Relaxed structures: I41/amd Sn(110) on Fd-3m MgCu2(111)

6 cells of Sn(110) on 4 of MgCu2(111), with [1-10] along [1-21]; the film is strained by +3.0% and +2.7% in the plane and −1.8% along its normal. The learned potential PET-MAD placed the film on the substrate, for up to three pairs of terminations. DFT then relaxed up to 6 Å on each side of the interface, with the rest of the substrate held and the rest of the film rigid, and the same atoms of each slab alone.

The interface (Cu48Mg24Sn36), relaxed in r2SCAN+rVV10:
108
Lattice="0 8.4994 0 -9.8142 0 0 0 0 35.84" pbc="T T F"
Mg -4.91 0 6.836
Mg -0.003 0 6.836
Mg -7.364 4.249 6.836
Mg -2.457 4.249 6.836
Cu -4.908 2.834 7.253
Cu -0.001 2.834 7.253
Cu -7.362 7.084 7.253
Cu -2.455 7.084 7.253
Mg -7.362 1.415 7.767
Mg -2.455 1.415 7.767
Mg -4.909 5.665 7.767
Mg -0.002 5.665 7.767
Cu -4.909 1.418 9.245
Cu -0.002 1.418 9.245
Cu -8.59 3.542 9.246
Cu -6.136 3.538 9.244
Cu -3.683 3.542 9.246
Cu -1.228 3.538 9.244
Cu -7.362 5.667 9.245
Cu -2.455 5.667 9.245
Cu -8.589 7.788 9.244
Cu -6.136 7.792 9.246
Cu -3.682 7.788 9.244
Cu -1.229 7.792 9.246
Mg -7.361 1.416 10.762
Mg -2.454 1.416 10.762
Mg -4.908 5.665 10.762
Mg -0.001 5.665 10.762
Cu -4.908 -0.001 11.235
Cu -0.001 -0.001 11.235
Cu -7.362 4.249 11.235
Cu -2.454 4.249 11.235
Mg -4.907 2.833 11.718
Mg 0 2.833 11.718
Mg -7.361 7.083 11.718
Mg -2.454 7.083 11.718
Cu -8.582 0.701 13.24
Cu -6.133 0.701 13.246
Cu -3.672 0.696 13.241
Cu -1.221 0.701 13.233
Cu -7.359 2.832 13.246
Cu -2.451 2.827 13.241
Cu -3.682 4.951 13.246
Cu -9.808 7.083 13.243
Cu -4.909 7.081 13.228
Cu -8.584 4.954 13.251
Cu -6.135 4.952 13.251
Cu -1.223 4.955 13.25
Mg -9.795 2.823 14.716
Mg -4.915 2.818 14.705
Mg -2.444 7.054 14.738
Mg -7.355 7.053 14.752
Cu -7.365 1.393 15.249
Cu -2.421 1.369 15.24
Cu -4.908 5.698 15.239
Cu -9.801 5.691 15.256
Mg -2.449 4.236 15.716
Mg -9.799 8.482 15.712
Mg -4.902 8.475 15.705
Mg -7.362 4.242 15.842
Cu -4.83 4.194 17.108
Cu -0.054 4.221 17.113
Cu -8.577 2.105 17.237
Cu -6.095 2.108 17.202
Cu -3.68 2.07 17.19
Cu -1.205 2.098 17.239
Cu -7.339 8.479 17.244
Cu -8.58 6.347 17.3
Cu -3.665 6.34 17.27
Cu -1.237 6.335 17.302
Cu -6.132 6.354 17.285
Cu -2.454 8.442 17.258
Sn -4.817 0.038 18.648
Sn -0.131 0.032 18.648
Sn -2.63 3.993 18.711
Sn -6.629 4.166 18.942
Sn -9.44 3.338 19.49
Sn -7.453 7.249 19.692
Sn -2.425 6.733 19.914
Sn -3.75 1.902 20.835
Sn -6.96 1.673 20.941
Sn -5.116 5.954 21.107
Sn -0.745 1.352 21.337
Sn -9.605 5.652 21.35
Sn -2.973 8.177 23.023
Sn -7.728 3.791 23.071
Sn -4.5 3.788 23.081
Sn -6.094 8.059 23.099
Sn -1.39 3.829 23.161
Sn -9.192 8.021 23.166
Sn -8.594 1.706 25.11
Sn -5.322 1.706 25.11
Sn -2.051 1.706 25.11
Sn -6.958 5.956 25.11
Sn -3.687 5.956 25.11
Sn -0.415 5.956 25.11
Sn -9.405 3.833 27.199
Sn -6.133 3.833 27.199
Sn -2.862 3.833 27.199
Sn -7.769 8.082 27.199
Sn -4.497 8.082 27.199
Sn -1.226 8.082 27.199
Sn -6.929 1.697 29.122
Sn -3.657 1.697 29.122
Sn -0.386 1.697 29.122
Sn -8.565 5.947 29.122
Sn -5.293 5.947 29.122
Sn -2.022 5.947 29.122

The strained slab of I41/amd Sn(110) alone (Sn36), relaxed in r2SCAN+rVV10:
36
Lattice="0 8.4994 0 -9.8142 0 0 0 0 23.04" pbc="T T F"
Sn -8.698 3.334 6.521
Sn -5.426 3.335 6.519
Sn -2.155 3.334 6.521
Sn -7.063 7.582 6.521
Sn -3.788 7.585 6.523
Sn -0.52 7.588 6.522
Sn -7.059 1.417 8.384
Sn -3.789 1.42 8.386
Sn -0.517 1.419 8.388
Sn -8.694 5.668 8.385
Sn -5.421 5.667 8.384
Sn -2.149 5.668 8.386
Sn -7.23 3.627 10.501
Sn -3.961 3.627 10.503
Sn -0.688 3.625 10.505
Sn -8.863 7.874 10.504
Sn -5.592 7.875 10.503
Sn -2.32 7.875 10.504
Sn -8.63 1.699 12.496
Sn -5.359 1.699 12.496
Sn -2.088 1.699 12.496
Sn -6.995 5.949 12.496
Sn -3.723 5.949 12.496
Sn -0.452 5.949 12.496
Sn -9.441 3.826 14.584
Sn -6.17 3.826 14.584
Sn -2.899 3.826 14.584
Sn -7.806 8.075 14.584
Sn -4.534 8.075 14.584
Sn -1.263 8.075 14.584
Sn -6.966 1.69 16.508
Sn -3.694 1.69 16.508
Sn -0.423 1.69 16.508
Sn -8.601 5.94 16.508
Sn -5.33 5.94 16.508
Sn -2.058 5.94 16.508

The interface (Cu48Mg24Sn36), relaxed in r2SCAN+rVV10:
108
Lattice="0 8.4994 0 -9.8142 0 0 0 0 35.84" pbc="T T F"
Cu -7.363 0.022 6.869
Cu -2.456 0.022 6.869
Cu -8.572 2.114 6.87
Cu -6.153 2.115 6.87
Cu -3.665 2.114 6.87
Cu -1.246 2.115 6.87
Cu -4.91 4.271 6.869
Cu -0.003 4.271 6.869
Cu -8.607 6.364 6.87
Cu -6.118 6.364 6.87
Cu -3.7 6.364 6.87
Cu -1.211 6.364 6.87
Mg -7.362 4.248 8.16
Mg -2.455 4.248 8.16
Mg -4.908 8.498 8.16
Mg -0.001 8.498 8.16
Cu -4.908 2.834 8.783
Cu -0.001 2.834 8.783
Cu -7.361 7.084 8.783
Cu -2.454 7.084 8.783
Mg -7.361 1.415 9.284
Mg -2.453 1.415 9.284
Mg -4.907 5.664 9.284
Mg 0 5.664 9.284
Cu -4.907 1.415 10.752
Cu 0.001 1.415 10.752
Cu -8.584 3.544 10.751
Cu -6.136 3.543 10.752
Cu -3.677 3.544 10.751
Cu -1.228 3.543 10.752
Cu -7.36 5.664 10.752
Cu -2.453 5.664 10.752
Cu -8.589 7.793 10.752
Cu -6.13 7.794 10.751
Cu -3.682 7.793 10.752
Cu -1.223 7.794 10.751
Mg -7.356 1.398 12.275
Mg -2.462 1.395 12.278
Mg -4.902 5.644 12.278
Mg -0.008 5.648 12.277
Cu -7.365 4.236 12.764
Cu -2.45 4.237 12.764
Cu -9.809 8.482 12.761
Cu -4.921 8.484 12.766
Mg -0.005 2.815 13.202
Mg -7.36 7.064 13.209
Mg -4.909 2.815 13.25
Mg -2.46 7.066 13.25
Cu -8.584 0.685 14.787
Cu -6.144 0.693 14.811
Cu -3.693 0.681 14.775
Cu -1.232 0.671 14.762
Cu -7.369 2.802 14.764
Cu -2.457 2.804 14.76
Cu -8.6 4.937 14.79
Cu -6.132 4.923 14.769
Cu -3.677 4.931 14.779
Cu -1.232 4.942 14.806
Cu -0.003 7.05 14.764
Cu -4.912 7.056 14.765
Mg -0.021 2.826 16.075
Mg -7.356 7.071 16.087
Mg -4.898 2.818 16.21
Mg -2.467 7.064 16.212
Cu -2.448 1.36 16.767
Cu -4.913 5.621 16.777
Cu -7.401 1.416 16.886
Cu -9.808 5.648 16.887
Mg -7.358 4.241 17.191
Mg -0.008 8.486 17.198
Mg -2.428 4.193 17.277
Mg -4.931 8.465 17.252
Sn -9.29 2.388 18.878
Sn -7.904 6.624 18.894
Sn -6.102 2.134 19.061
Sn -1.266 6.38 19.095
Sn -2.995 1.804 19.184
Sn -4.396 6.101 19.186
Sn -0.706 0.276 20.824
Sn -8.956 4.557 20.896
Sn -7.37 0.218 20.991
Sn -2.452 4.248 20.971
Sn -5.819 4.3 21.107
Sn -4.239 8.416 21.13
Sn -4.542 2.35 23.031
Sn -7.885 2.423 23.026
Sn -2.861 6.542 23.047
Sn -6.28 6.639 23.033
Sn -9.504 6.679 23.018
Sn -1.245 2.334 23.061
Sn -8.903 0.335 25.037
Sn -5.632 0.335 25.037
Sn -2.36 0.335 25.037
Sn -7.267 4.585 25.037
Sn -3.996 4.585 25.037
Sn -0.725 4.585 25.037
Sn -9.714 2.462 27.126
Sn -6.443 2.462 27.126
Sn -3.171 2.462 27.126
Sn -8.078 6.712 27.126
Sn -4.807 6.712 27.126
Sn -1.536 6.712 27.126
Sn -7.238 0.326 29.049
Sn -3.967 0.326 29.049
Sn -0.695 0.326 29.049
Sn -8.874 4.576 29.049
Sn -5.603 4.576 29.049
Sn -2.331 4.576 29.049

The interface (Cu48Mg24Sn36), relaxed in r2SCAN+rVV10:
108
Lattice="0 8.4994 0 -9.8142 0 0 0 0 35.84" pbc="T T F"
Cu -4.907 2.834 6.714
Cu 0 2.834 6.714
Cu -7.361 7.084 6.714
Cu -2.454 7.084 6.714
Mg -7.362 1.415 7.192
Mg -2.454 1.415 7.192
Mg -4.908 5.664 7.192
Mg -0.001 5.664 7.192
Cu -4.913 1.416 8.636
Cu -0.006 1.416 8.636
Cu -8.588 3.541 8.639
Cu -6.136 3.545 8.635
Cu -3.681 3.541 8.639
Cu -1.229 3.545 8.635
Cu -7.367 5.666 8.636
Cu -2.46 5.666 8.636
Cu -8.59 7.794 8.635
Cu -6.134 7.791 8.639
Cu -3.683 7.794 8.635
Cu -1.227 7.791 8.639
Mg -7.361 1.413 10.156
Mg -2.454 1.413 10.156
Mg -4.908 5.663 10.156
Mg 0 5.663 10.156
Cu -4.907 0.001 10.614
Cu 0 0.001 10.614
Cu -7.361 4.25 10.614
Cu -2.454 4.25 10.614
Mg -4.906 2.83 11.129
Mg 0.001 2.83 11.129
Mg -7.36 7.079 11.129
Mg -2.453 7.079 11.129
Cu -8.586 0.704 12.616
Cu -6.134 0.702 12.62
Cu -3.679 0.699 12.618
Cu -1.224 0.701 12.614
Cu -7.357 2.836 12.622
Cu -2.454 2.829 12.625
Cu -8.584 4.952 12.633
Cu -6.13 4.95 12.633
Cu -3.675 4.951 12.619
Cu -1.228 4.952 12.622
Cu -9.807 7.073 12.635
Cu -4.911 7.073 12.632
Mg -9.809 2.835 14.141
Mg -4.906 2.837 14.14
Mg -7.355 7.078 14.142
Mg -2.446 7.076 14.13
Cu -7.359 1.411 14.616
Cu -2.452 1.397 14.612
Cu -4.88 5.62 14.641
Cu -0.007 5.618 14.641
Mg -7.35 4.24 15.115
Mg -2.452 4.251 15.11
Mg -9.806 8.495 15.062
Mg -4.905 8.494 15.07
Cu -2.448 0.008 16.602
Cu -8.609 2.122 16.605
Cu -6.118 2.138 16.605
Cu -3.677 2.136 16.599
Cu -1.244 2.148 16.585
Cu -8.531 6.373 16.589
Cu -6.127 6.393 16.612
Cu -3.659 6.387 16.616
Cu -1.202 6.393 16.616
Cu -7.34 8.481 16.617
Cu -9.805 4.253 16.716
Cu -4.898 4.257 16.734
Mg -4.884 0.02 17.933
Mg -0.002 0.019 17.922
Mg -7.346 4.168 18.017
Mg -2.441 4.329 18.008
Sn -7.38 1.336 18.997
Sn -0.3 2.671 19.023
Sn -2.404 7.119 18.962
Sn -4.62 2.683 19.073
Sn -9.401 5.91 19.064
Sn -5.256 5.912 19.131
Sn -4.909 0.073 21.058
Sn -6.77 4.157 21.133
Sn -3.146 4.502 21.096
Sn -1.56 0.341 21.157
Sn -8.421 8.285 21.227
Sn -0.06 4.317 21.537
Sn -5.666 2.203 23.12
Sn -4.1 6.49 23.149
Sn -8.805 2.084 23.2
Sn -2.558 2.298 23.175
Sn -7.213 6.415 23.151
Sn -1 6.62 23.209
Sn -6.557 0.114 25.18
Sn -3.286 0.114 25.18
Sn -0.014 0.114 25.18
Sn -8.193 4.364 25.18
Sn -4.921 4.364 25.18
Sn -1.65 4.364 25.18
Sn -7.368 2.241 27.269
Sn -4.096 2.241 27.269
Sn -0.825 2.241 27.269
Sn -9.004 6.491 27.269
Sn -5.732 6.491 27.269
Sn -2.461 6.491 27.269
Sn -8.163 0.106 29.192
Sn -4.892 0.106 29.192
Sn -1.621 0.106 29.192
Sn -9.799 4.355 29.192
Sn -6.528 4.355 29.192
Sn -3.256 4.355 29.192
